Relaxed structures from a DFT study of the CsCl-type NiAl(110) / 11 atomic planes of Ta-terminated rock-salt TaN(111) / CsCl-type NiAl(110) junction

They can include metastable forms and reference structures, such as a clean host or a free molecule. Learned potentials proposed many of the starting structures, and made any amorphous part.

One of the parted halves (40 Al, 55 N, 40 Ni and 66 Ta atoms), relaxed in r2SCAN with the first 32 atoms held:
201
Lattice="8.1417 0 0 0.1958 11.368 0 0 0 47" pbc="T T F"
Ni 2.035 0 6.5
Ni 6.106 0 6.5
Al 0.024 1.421 6.5
Al 4.095 1.421 6.5
Ni 2.084 2.842 6.5
Ni 6.155 2.842 6.5
Al 0.073 4.263 6.5
Al 4.144 4.263 6.5
Ni 2.133 5.684 6.5
Ni 6.204 5.684 6.5
Al 0.122 7.105 6.5
Al 4.193 7.105 6.5
Ni 2.182 8.526 6.5
Ni 6.253 8.526 6.5
Al 0.171 9.947 6.5
Al 4.242 9.947 6.5
Ni 0 0 8.53
Ni 4.071 0 8.53
Al 2.06 1.421 8.53
Al 6.131 1.421 8.53
Ni 0.049 2.842 8.53
Ni 4.12 2.842 8.53
Al 2.109 4.263 8.53
Al 6.18 4.263 8.53
Ni 0.098 5.684 8.53
Ni 4.169 5.684 8.53
Al 2.158 7.105 8.53
Al 6.229 7.105 8.53
Ni 0.147 8.526 8.53
Ni 4.218 8.526 8.53
Al 2.207 9.947 8.53
Al 6.278 9.947 8.53
Al 0.029 1.378 10.536
Al 4.08 1.406 10.538
Ni 6.155 2.827 10.509
Al 0.079 4.263 10.525
Al 4.13 4.295 10.524
Ni 6.205 5.744 10.512
Ni 6.281 11.31 10.52
Ni 2.088 2.832 10.595
Ni 2.104 5.711 10.579
Al 4.18 7.125 10.574
Al 8.262 7.134 10.568
Ni 2.17 8.535 10.566
Ni 6.249 8.54 10.585
Al 0.171 9.942 10.593
Al 4.226 9.931 10.575
Ni 2.239 11.344 10.597
Al 6.186 4.339 12.443
Al 6.103 1.321 12.475
Ni 8.162 2.782 12.48
Ni 4.145 2.889 12.483
Ni 8.238 5.684 12.538
Al 2.12 4.26 12.613
Ni 4.156 5.721 12.581
Al 6.235 7.12 12.635
Ni 4.21 8.539 12.642
Ni 4.231 11.354 12.593
Al 2.034 1.443 12.653
Al 2.165 7.1 12.65
Ni 8.275 8.538 12.664
Al 2.175 9.948 12.691
Al 6.259 9.936 12.675
Ni 8.327 11.341 12.651
Ni 6.138 2.837 14.201
Al 8.18 4.102 14.449
Al 4.079 1.621 14.497
Al 4.309 4.324 14.579
Ni 6.368 5.604 14.63
Al 0.216 6.945 14.607
Al 4.066 10.054 14.646
Ni 5.922 0.047 14.702
Al 7.993 1.397 14.653
Al 4.271 7.116 14.662
Al 0.203 9.942 14.725
Ni 2.074 2.958 14.818
Ni 2.208 5.546 14.786
Ni 2.15 8.363 14.802
Ni 6.306 8.514 14.787
Ni 2.003 0.327 14.888
Ta 6.376 2.884 16.672
Ta 4.161 0.583 16.921
Ta 0.437 5.026 16.893
Ta 5.543 5.995 16.936
Ta 2.091 10.048 16.882
Ta 3.275 3.923 17.027
Ta 2.678 7.006 16.956
Ta 7.885 8.115 16.974
Ta 4.93 8.974 16.961
Ta 7.232 11.127 17.02
Ta 1.122 1.841 17.051
N 3.027 2.063 18.017
N 5.169 4.124 18.036
N 5.731 1.357 18.149
N 7.325 6.284 18.139
N 7.932 3.356 18.186
N 1.513 8.36 18.176
N 6.679 9.385 18.203
N 0.891 11.343 18.163
N 2.055 5.408 18.295
N 3.643 10.419 18.307
N 4.364 7.435 18.353
Ta 7.565 1.491 19.261
Ta 1.676 3.542 19.322
Ta 3.96 5.592 19.35
Ta 5.501 10.84 19.27
Ta 2.249 0.655 19.469
Ta 4.461 2.638 19.503
Ta 6.642 4.675 19.509
Ta 6.272 7.67 19.47
Ta 0.325 9.683 19.475
Ta 0.805 6.774 19.551
Ta 3.021 8.784 19.668
N 4.102 0.746 20.557
N 6.356 2.776 20.583
N 0.421 4.869 20.571
N 2.719 6.879 20.623
N 7.175 11.23 20.648
N 4.932 9.138 20.65
N 0.967 1.974 20.776
N 3.207 4.138 20.784
N 5.473 6.192 20.833
N 1.912 10.372 20.832
N 7.677 8.331 20.951
Ta 2.929 2.247 21.816
Ta 5.135 4.304 21.917
Ta 7.402 6.417 21.919
Ta 1.479 8.471 21.94
Ta 5.652 1.198 22.015
Ta 3.809 10.549 22.021
Ta 7.839 3.443 22.052
Ta 1.957 5.463 22.073
Ta 4.189 7.534 22.1
Ta 6.469 9.684 22.124
Ta 0.396 0.261 22.16
N 1.629 3.558 23.005
N 3.864 5.641 23.142
N 6.088 7.769 23.148
N 2.235 0.638 23.189
N 0.228 9.772 23.195
N 7.4 1.686 23.29
N 4.415 2.73 23.334
N 6.629 4.992 23.354
N 0.76 6.988 23.401
N 2.977 9.097 23.413
N 5.177 11.209 23.567
Ta 6.247 3.133 24.359
Ta 0.405 5.075 24.42
Ta 1.029 2.132 24.535
Ta 3.043 4.168 24.536
Ta 2.658 7.205 24.453
Ta 4.886 9.284 24.469
Ta 7.12 11.286 24.484
Ta 5.369 6.277 24.615
Ta 7.593 8.338 24.617
Ta 1.711 10.447 24.626
Ta 3.687 1.148 24.706
N 7.33 6.451 25.632
N 4.937 4.364 25.707
N 1.399 8.555 25.729
N 5.625 1.452 25.798
N 3.622 10.611 25.778
N 7.812 3.53 25.883
N 1.923 5.614 25.907
N 4.148 7.843 25.923
N 0.243 0.606 25.952
N 2.562 2.647 26.017
N 6.39 9.874 25.96
Ta 3.839 5.949 26.898
Ta 2.148 0.748 26.994
Ta 6.063 7.969 27.013
Ta 8.302 10.056 27.017
Ta 6.513 5.071 27.065
Ta 0.644 7.069 27.148
Ta 4.373 2.784 27.182
Ta 2.918 9.141 27.248
Ta 5.142 11.214 27.241
Ta 7.203 1.908 27.279
Ta 1.342 3.944 27.284
N 2.533 7.229 28.227
N 4.858 9.281 28.229
N 0.959 2.063 28.346
N 3.195 4.304 28.296
N 7.07 11.358 28.283
N 6.007 3.453 28.401
N 0.102 5.356 28.384
N 5.337 6.409 28.387
N 7.565 8.541 28.417
N 1.642 10.642 28.438
N 3.627 1.253 28.498
Ta 5.512 1.595 29.485
Ta 7.791 3.586 29.507
Ta 7.113 6.711 29.536
Ta 1.214 8.733 29.456
Ta 3.393 10.896 29.529
Ta 2.545 2.716 29.646
Ta 4.793 4.702 29.641
Ta 1.914 5.706 29.557
Ta 4.114 7.763 29.558
Ta 6.306 9.886 29.616
Ta 0.235 0.589 29.668

One of the parted halves (40 Al and 40 Ni atoms), relaxed in r2SCAN with the first 32 atoms held:
80
Lattice="8.1417 0 0 0.1958 11.368 0 0 0 47" pbc="T T F"
Ni 2.483 0.556 38.02
Ni 6.554 0.556 38.02
Al 0.472 1.977 38.02
Al 4.543 1.977 38.02
Ni 2.532 3.398 38.02
Ni 6.603 3.398 38.02
Al 0.521 4.819 38.02
Al 4.592 4.819 38.02
Ni 2.581 6.24 38.02
Ni 6.652 6.24 38.02
Al 0.57 7.661 38.02
Al 4.641 7.661 38.02
Ni 2.63 9.082 38.02
Ni 6.701 9.082 38.02
Al 0.619 10.503 38.02
Al 4.69 10.503 38.02
Ni 0.448 0.556 40.05
Ni 4.519 0.556 40.05
Al 2.508 1.977 40.05
Al 6.579 1.977 40.05
Ni 0.497 3.398 40.05
Ni 4.568 3.398 40.05
Al 2.557 4.819 40.05
Al 6.628 4.819 40.05
Ni 0.546 6.24 40.05
Ni 4.617 6.24 40.05
Al 2.606 7.661 40.05
Al 6.677 7.661 40.05
Ni 0.595 9.082 40.05
Ni 4.666 9.082 40.05
Al 2.655 10.503 40.05
Al 6.726 10.503 40.05
Al 2.508 1.977 31.864
Al 6.578 1.977 31.864
Al 2.557 4.819 31.864
Al 6.628 4.819 31.864
Al 2.606 7.661 31.864
Al 6.677 7.661 31.864
Al 2.655 10.503 31.864
Al 6.726 10.503 31.864
Ni 0.448 0.556 32.039
Ni 4.519 0.556 32.039
Ni 0.497 3.398 32.039
Ni 4.568 3.398 32.039
Ni 0.546 6.24 32.039
Ni 4.617 6.24 32.039
Ni 0.595 9.082 32.039
Ni 4.666 9.083 32.039
Ni 2.483 0.556 33.987
Ni 6.554 0.556 33.986
Al 0.472 1.977 33.96
Al 4.543 1.977 33.96
Ni 2.532 3.398 33.987
Ni 6.603 3.398 33.986
Al 0.521 4.819 33.959
Al 4.592 4.819 33.96
Ni 2.581 6.24 33.986
Ni 6.652 6.24 33.987
Al 0.57 7.661 33.959
Al 4.641 7.661 33.959
Ni 2.63 9.082 33.987
Ni 6.701 9.082 33.986
Al 0.619 10.503 33.96
Al 4.69 10.503 33.96
Ni 0.448 0.556 35.99
Ni 4.519 0.556 35.99
Al 2.508 1.977 35.998
Al 6.578 1.977 35.998
Ni 0.497 3.398 35.99
Ni 4.567 3.398 35.99
Al 2.557 4.819 35.998
Al 6.628 4.819 35.998
Ni 0.546 6.24 35.99
Ni 4.617 6.24 35.99
Al 2.606 7.661 35.998
Al 6.676 7.661 35.998
Ni 0.595 9.082 35.99
Ni 4.665 9.082 35.99
Al 2.655 10.503 35.998
Al 6.725 10.503 35.998
